Relaxed structures: Fm-3m HfC(100) on Fm-3m TiN(100)

8 cells of HfC(100) on 9 of TiN(100), with [010] along [011]; the film is strained by −3.1% and −3.1% in the plane and +1.1% along its normal. The learned potential PET-MAD placed the film on the substrate, for up to three pairs of terminations. DFT then relaxed up to 6 Å on each side of the interface, with the rest of the substrate held and the rest of the film rigid, and the same atoms of each slab alone.

The interface (40 C, 40 Hf, 54 N and 54 Ti atoms), relaxed in r2SCAN+rVV10:
188
Lattice="8.9787 0 0 0 8.9787 0 0 0 35.84" pbc="T T F"
N 0.001 0 6.576
N 2.994 0 6.576
N 5.987 0 6.576
N 0.001 2.993 6.576
N 2.994 2.993 6.576
N 5.987 2.993 6.576
N 0.001 5.985 6.576
N 2.994 5.985 6.576
N 5.987 5.985 6.576
Ti 1.496 1.494 6.758
Ti 4.489 1.494 6.758
Ti 7.482 1.494 6.758
Ti 1.496 4.487 6.758
Ti 4.489 4.487 6.758
Ti 7.482 4.487 6.758
Ti 1.496 7.48 6.758
Ti 4.489 7.48 6.758
Ti 7.482 7.48 6.758
N 1.496 1.495 8.739
N 4.489 1.495 8.739
N 7.482 1.495 8.739
N 1.496 4.488 8.739
N 4.489 4.488 8.739
N 7.482 4.488 8.739
N 1.496 7.481 8.739
N 4.489 7.481 8.739
N 7.482 7.481 8.739
Ti 2.991 2.991 8.759
Ti 5.984 2.991 8.759
Ti 8.976 2.991 8.759
Ti 2.991 5.984 8.759
Ti 5.984 5.984 8.759
Ti 8.976 5.984 8.759
Ti 2.991 8.977 8.759
Ti 5.984 8.977 8.759
Ti 8.976 8.977 8.759
Ti 1.494 1.496 10.84
Ti 4.487 1.496 10.84
Ti 7.48 1.496 10.84
Ti 1.494 4.489 10.84
Ti 4.487 4.489 10.84
Ti 7.48 4.489 10.84
Ti 1.494 7.482 10.84
Ti 4.487 7.482 10.84
Ti 7.48 7.482 10.84
N -0.001 2.992 10.869
N 2.992 2.992 10.869
N 5.985 2.992 10.869
N -0.001 5.984 10.869
N 2.992 5.984 10.869
N 5.985 5.984 10.869
N -0.001 8.977 10.869
N 2.992 8.977 10.869
N 5.985 8.977 10.869
N 1.492 1.498 12.941
N 4.487 1.496 12.941
N 7.48 1.502 12.943
Ti 2.992 2.992 12.912
N 1.493 4.49 12.941
N 4.485 4.492 12.941
N 7.48 4.484 12.942
N 1.5 7.482 12.942
N 4.482 7.482 12.943
N 7.478 7.484 12.938
Ti 2.991 0.005 12.983
Ti 5.978 2.993 12.983
Ti 8.976 2.993 12.986
Ti 2.991 5.986 12.985
Ti 5.991 5.99 12.969
Ti 8.969 5.994 12.965
Ti 5.988 8.975 12.969
Ti 8.972 8.971 12.969
Ti 7.473 1.458 15.049
Ti 4.525 7.489 15.049
Ti 7.49 7.472 15.05
N 0.003 0.013 15.104
N 5.974 0.009 15.1
Ti 1.542 1.539 15.056
Ti 4.435 1.548 15.06
N 2.984 2.999 15.061
N 5.989 2.995 15.086
N 8.965 2.994 15.08
Ti 4.444 4.441 15.056
Ti 1.529 4.454 15.053
Ti 7.478 4.54 15.053
N 0.008 5.976 15.111
N 2.99 5.996 15.08
N 5.97 5.98 15.104
Ti 1.443 7.484 15.053
N 2.989 8.973 15.086
Ti 0.005 0.026 17.144
Ti 5.971 0.012 17.126
N 1.515 1.521 17.141
N 4.458 1.525 17.124
Ti 6.012 2.988 17.075
Ti 8.928 2.984 17.051
N 1.509 4.475 17.148
N 4.462 4.468 17.141
Ti 3 6.033 17.052
Ti 5.957 5.979 17.143
N 7.481 7.481 17.068
Ti 2.996 8.949 17.075
N 7.469 1.466 17.243
N 7.472 4.523 17.214
Ti 0.024 5.959 17.182
N 1.46 7.489 17.213
N 4.517 7.492 17.244
Ti 2.953 3.028 17.562
C 2.887 3.091 19.659
C 0.624 0.843 19.889
C 5.133 0.844 19.904
Hf 7.372 0.874 19.923
C 7.367 3.099 19.902
C 0.622 5.356 19.864
C 5.135 5.353 19.89
C 2.879 7.59 19.902
Hf 5.104 7.585 19.921
C 7.364 7.592 19.937
Hf 2.875 0.85 20.038
Hf 0.637 3.103 20.039
Hf 5.128 3.103 20.038
Hf 2.874 5.341 20.039
Hf 7.37 5.327 19.962
Hf 0.65 7.586 19.963
C 2.879 0.856 22.227
C 7.367 0.854 22.241
C 0.636 3.099 22.219
C 5.122 3.099 22.227
C 2.878 5.342 22.22
C 7.367 5.346 22.239
C 0.632 7.589 22.239
C 5.123 7.589 22.242
Hf 0.618 0.842 22.279
Hf 5.138 0.84 22.275
Hf 2.881 3.097 22.327
Hf 7.366 3.096 22.292
Hf 0.62 5.357 22.283
Hf 5.136 5.359 22.279
Hf 2.882 7.59 22.292
Hf 7.363 7.593 22.266
C 0.634 0.855 24.596
Hf 2.878 0.855 24.596
C 5.123 0.855 24.596
Hf 7.368 0.855 24.596
Hf 0.634 3.099 24.596
C 2.878 3.099 24.596
Hf 5.123 3.099 24.596
C 7.368 3.099 24.596
C 0.634 5.344 24.596
Hf 2.878 5.344 24.596
C 5.123 5.344 24.596
Hf 7.368 5.344 24.596
Hf 0.634 7.589 24.596
C 2.878 7.589 24.596
Hf 5.123 7.589 24.596
C 7.368 7.589 24.596
Hf 0.634 0.855 26.894
Hf 5.124 0.855 26.894
Hf 2.879 3.1 26.894
Hf 7.368 3.1 26.894
Hf 0.634 5.344 26.894
Hf 5.124 5.344 26.894
Hf 2.879 7.589 26.894
Hf 7.368 7.589 26.894
C 2.877 0.854 26.957
C 7.367 0.854 26.957
C 0.633 3.098 26.957
C 5.122 3.098 26.957
C 2.877 5.343 26.957
C 7.367 5.343 26.957
C 0.633 7.588 26.957
C 5.122 7.588 26.957
Hf 2.878 0.854 29.181
Hf 7.367 0.854 29.181
Hf 0.633 3.099 29.181
Hf 5.123 3.099 29.181
Hf 2.878 5.343 29.181
Hf 7.367 5.343 29.181
Hf 0.633 7.588 29.181
Hf 5.123 7.588 29.181
C 0.634 0.854 29.276
C 5.123 0.854 29.276
C 2.879 3.098 29.276
C 7.368 3.098 29.276
C 0.634 5.343 29.276
C 5.123 5.343 29.276
C 2.879 7.588 29.276
C 7.368 7.588 29.276

The strained slab of Fm-3m HfC(100) alone (40 C and 40 Hf atoms), relaxed in r2SCAN+rVV10:
80
Lattice="8.9787 0 0 0 8.9787 0 0 0 22.4" pbc="T T F"
C 0.621 0.866 6.509
C 5.11 0.866 6.509
C 2.866 3.111 6.509
C 7.355 3.111 6.509
C 0.621 5.356 6.509
C 5.11 5.356 6.509
C 2.866 7.6 6.509
C 7.355 7.6 6.509
Hf 2.865 0.866 6.591
Hf 7.355 0.866 6.591
Hf 0.621 3.111 6.591
Hf 5.11 3.111 6.591
Hf 2.865 5.356 6.591
Hf 7.355 5.356 6.591
Hf 0.621 7.6 6.591
Hf 5.11 7.6 6.591
C 2.865 0.866 8.839
C 7.355 0.866 8.839
C 0.621 3.111 8.839
C 5.11 3.111 8.839
C 2.865 5.356 8.839
C 7.355 5.356 8.839
C 0.621 7.6 8.839
C 5.11 7.6 8.839
Hf 0.621 0.866 8.882
Hf 5.11 0.866 8.882
Hf 2.866 3.111 8.882
Hf 7.355 3.111 8.882
Hf 0.621 5.356 8.882
Hf 5.11 5.356 8.882
Hf 2.866 7.6 8.882
Hf 7.355 7.6 8.882
C 0.621 0.867 11.2
Hf 2.866 0.867 11.2
C 5.11 0.867 11.2
Hf 7.355 0.867 11.2
Hf 0.621 3.111 11.2
C 2.866 3.111 11.2
Hf 5.11 3.111 11.2
C 7.355 3.111 11.2
C 0.621 5.356 11.2
Hf 2.866 5.356 11.2
C 5.11 5.356 11.2
Hf 7.355 5.356 11.2
Hf 0.621 7.601 11.2
C 2.866 7.601 11.2
Hf 5.11 7.601 11.2
C 7.355 7.601 11.2
Hf 0.622 0.867 13.497
Hf 5.111 0.867 13.497
Hf 2.866 3.111 13.497
Hf 7.356 3.111 13.497
Hf 0.622 5.356 13.497
Hf 5.111 5.356 13.497
Hf 2.866 7.601 13.497
Hf 7.356 7.601 13.497
C 2.865 0.865 13.561
C 7.354 0.865 13.561
C 0.62 3.11 13.561
C 5.109 3.11 13.561
C 2.865 5.355 13.561
C 7.354 5.355 13.561
C 0.62 7.599 13.561
C 5.109 7.599 13.561
Hf 2.865 0.866 15.785
Hf 7.355 0.866 15.785
Hf 0.621 3.11 15.785
Hf 5.11 3.11 15.785
Hf 2.865 5.355 15.785
Hf 7.355 5.355 15.785
Hf 0.621 7.6 15.785
Hf 5.11 7.6 15.785
C 0.621 0.865 15.879
C 5.111 0.865 15.879
C 2.866 3.11 15.879
C 7.355 3.11 15.879
C 0.621 5.355 15.879
C 5.111 5.355 15.879
C 2.866 7.599 15.879
C 7.355 7.599 15.879
